Relaxed structures from a DFT study of BH adsorbed on Ir(211)

They can include metastable forms and reference structures, such as a clean host or a free molecule. Learned potentials proposed many of the starting structures, and made any amorphous part.

A slab (BHIr72), relaxed in rev-vdW-DF2 with the first 36 atoms held:
74
Lattice="10.5678 0 0 -2.1136 10.3543 0 0 0 25" pbc="T T F"
Ir 9.511 0.863 6
Ir 7.397 2.589 6
Ir 5.284 4.314 6
Ir 3.17 6.04 6
Ir 1.057 7.766 6
Ir -1.057 9.492 6
Ir 3.523 0 6.788
Ir 1.409 1.726 6.788
Ir -0.705 3.451 6.788
Ir 7.75 5.177 6.788
Ir 5.636 6.903 6.788
Ir 3.523 8.629 6.788
Ir 5.988 0.863 7.575
Ir 3.875 2.589 7.575
Ir 1.761 4.314 7.575
Ir -0.352 6.04 7.575
Ir 8.102 7.766 7.575
Ir 5.988 9.492 7.575
Ir 0 0 8.363
Ir 8.454 1.726 8.363
Ir 6.341 3.451 8.363
Ir 4.227 5.177 8.363
Ir 2.114 6.903 8.363
Ir 0 8.629 8.363
Ir 2.466 0.863 9.151
Ir 0.352 2.589 9.151
Ir 8.806 4.314 9.151
Ir 6.693 6.04 9.151
Ir 4.579 7.766 9.151
Ir 2.466 9.492 9.151
Ir 7.045 0 9.938
Ir 4.932 1.726 9.938
Ir 2.818 3.451 9.938
Ir 0.705 5.177 9.938
Ir -1.409 6.903 9.938
Ir 7.045 8.629 9.938
Ir 9.505 0.841 10.701
Ir 7.384 2.572 10.719
Ir 5.264 4.303 10.701
Ir 3.154 6.023 10.718
Ir 1.038 7.743 10.72
Ir -1.07 9.472 10.718
Ir 1.395 1.702 11.45
Ir 9.835 3.415 11.463
Ir 7.72 5.142 11.463
Ir 5.615 6.884 11.45
Ir 3.5 8.599 11.462
Ir 1.385 10.326 11.462
Ir 5.984 0.857 12.231
Ir 3.889 2.593 12.259
Ir 1.771 4.318 12.256
Ir -0.353 6.039 12.259
Ir 8.104 7.776 12.256
Ir 5.99 9.506 12.259
Ir 10.556 0.006 13.139
Ir 4.236 5.167 13.139
Ir 0.003 8.633 13.15
Ir 8.464 1.741 13.197
Ir 6.354 3.464 13.197
Ir 2.118 6.906 13.15
Ir 2.431 0.839 13.775
Ir 0.363 2.575 13.783
Ir 8.825 4.337 13.794
Ir 6.678 6.048 13.783
Ir 4.563 7.726 13.775
Ir 2.46 9.484 13.782
Ir 4.894 1.672 14.509
Ir 2.768 3.369 14.496
Ir 0.669 5.113 14.502
Ir 9.103 6.855 14.502
Ir 6.974 8.563 14.496
Ir 4.887 10.307 14.509
B 7.052 2.164 14.854
H 7.391 2.579 15.942

A slab (BHIr72), relaxed in rev-vdW-DF2 with the first 36 atoms held:
74
Lattice="10.5678 0 0 -2.1136 10.3543 0 0 0 25" pbc="T T F"
Ir 9.511 0.863 6
Ir 7.397 2.589 6
Ir 5.284 4.314 6
Ir 3.17 6.04 6
Ir 1.057 7.766 6
Ir -1.057 9.492 6
Ir 3.523 0 6.788
Ir 1.409 1.726 6.788
Ir -0.705 3.451 6.788
Ir 7.75 5.177 6.788
Ir 5.636 6.903 6.788
Ir 3.523 8.629 6.788
Ir 5.988 0.863 7.575
Ir 3.875 2.589 7.575
Ir 1.761 4.314 7.575
Ir -0.352 6.04 7.575
Ir 8.102 7.766 7.575
Ir 5.988 9.492 7.575
Ir 0 0 8.363
Ir 8.454 1.726 8.363
Ir 6.341 3.451 8.363
Ir 4.227 5.177 8.363
Ir 2.114 6.903 8.363
Ir 0 8.629 8.363
Ir 2.466 0.863 9.151
Ir 0.352 2.589 9.151
Ir 8.806 4.314 9.151
Ir 6.693 6.04 9.151
Ir 4.579 7.766 9.151
Ir 2.466 9.492 9.151
Ir 7.045 0 9.938
Ir 4.932 1.726 9.938
Ir 2.818 3.451 9.938
Ir 0.705 5.177 9.938
Ir -1.409 6.903 9.938
Ir 7.045 8.629 9.938
Ir 9.497 0.846 10.722
Ir 7.386 2.568 10.719
Ir 5.268 4.295 10.721
Ir 3.158 6.025 10.72
Ir 1.041 7.747 10.721
Ir -1.075 9.476 10.719
Ir 1.389 1.702 11.455
Ir 9.844 3.427 11.455
Ir 7.727 5.149 11.451
Ir 5.621 6.883 11.463
Ir 3.506 8.61 11.463
Ir 1.386 10.326 11.451
Ir 5.99 0.851 12.242
Ir 8.09 7.764 12.242
Ir 3.878 2.593 12.253
Ir 1.764 4.317 12.255
Ir -0.348 6.044 12.253
Ir 5.995 9.5 12.269
Ir 10.561 0.005 13.145
Ir 8.461 1.72 13.145
Ir 6.339 3.443 13.142
Ir -0.008 8.625 13.142
Ir 4.228 5.177 13.156
Ir 2.114 6.904 13.156
Ir 2.458 0.851 13.778
Ir 0.346 2.58 13.782
Ir 8.797 4.304 13.778
Ir 6.695 5.989 13.767
Ir 4.532 7.707 13.828
Ir 2.416 9.483 13.767
Ir 4.881 1.648 14.496
Ir 2.761 3.378 14.498
Ir 0.644 5.107 14.498
Ir 9.093 6.838 14.496
Ir 7.056 8.545 14.553
Ir 4.848 10.348 14.553
B 5.249 8.586 15.626
H 5.013 8.299 16.772

A slab (BHIr72), relaxed in rev-vdW-DF2 with the first 36 atoms held:
74
Lattice="10.5678 0 0 -2.1136 10.3543 0 0 0 25" pbc="T T F"
Ir 9.511 0.863 6
Ir 7.397 2.589 6
Ir 5.284 4.314 6
Ir 3.17 6.04 6
Ir 1.057 7.766 6
Ir -1.057 9.492 6
Ir 3.523 0 6.788
Ir 1.409 1.726 6.788
Ir -0.705 3.451 6.788
Ir 7.75 5.177 6.788
Ir 5.636 6.903 6.788
Ir 3.523 8.629 6.788
Ir 5.988 0.863 7.575
Ir 3.875 2.589 7.575
Ir 1.761 4.314 7.575
Ir -0.352 6.04 7.575
Ir 8.102 7.766 7.575
Ir 5.988 9.492 7.575
Ir 0 0 8.363
Ir 8.454 1.726 8.363
Ir 6.341 3.451 8.363
Ir 4.227 5.177 8.363
Ir 2.114 6.903 8.363
Ir 0 8.629 8.363
Ir 2.466 0.863 9.151
Ir 0.352 2.589 9.151
Ir 8.806 4.314 9.151
Ir 6.693 6.04 9.151
Ir 4.579 7.766 9.151
Ir 2.466 9.492 9.151
Ir 7.045 0 9.938
Ir 4.932 1.726 9.938
Ir 2.818 3.451 9.938
Ir 0.705 5.177 9.938
Ir -1.409 6.903 9.938
Ir 7.045 8.629 9.938
Ir 9.497 0.852 10.718
Ir 7.379 2.572 10.716
Ir 5.274 4.303 10.713
Ir 3.161 6.028 10.713
Ir 1.044 7.744 10.716
Ir -1.065 9.476 10.718
Ir 1.39 1.702 11.467
Ir 9.841 3.417 11.453
Ir 7.731 5.151 11.456
Ir 5.614 6.876 11.453
Ir 3.501 8.605 11.456
Ir 1.38 10.325 11.453
Ir 3.872 2.606 12.248
Ir 1.778 4.314 12.248
Ir 5.993 0.869 12.251
Ir -0.347 6.046 12.251
Ir 8.106 7.777 12.26
Ir 5.999 9.498 12.26
Ir 8.43 1.734 13.127
Ir 0.013 8.606 13.127
Ir 6.338 3.453 13.153
Ir 4.224 5.173 13.165
Ir 2.116 6.901 13.154
Ir 8.43 10.325 13.162
Ir 8.8 4.299 13.78
Ir 6.678 6.023 13.776
Ir 4.566 7.748 13.776
Ir 2.452 9.482 13.78
Ir 2.499 0.837 13.861
Ir 0.32 2.616 13.861
Ir 4.891 1.66 14.497
Ir 2.789 3.417 14.51
Ir 0.649 5.124 14.497
Ir 9.095 6.827 14.499
Ir 6.97 8.536 14.517
Ir 4.87 10.277 14.499
B 0.677 0.828 14.962
H 0.501 0.614 16.131
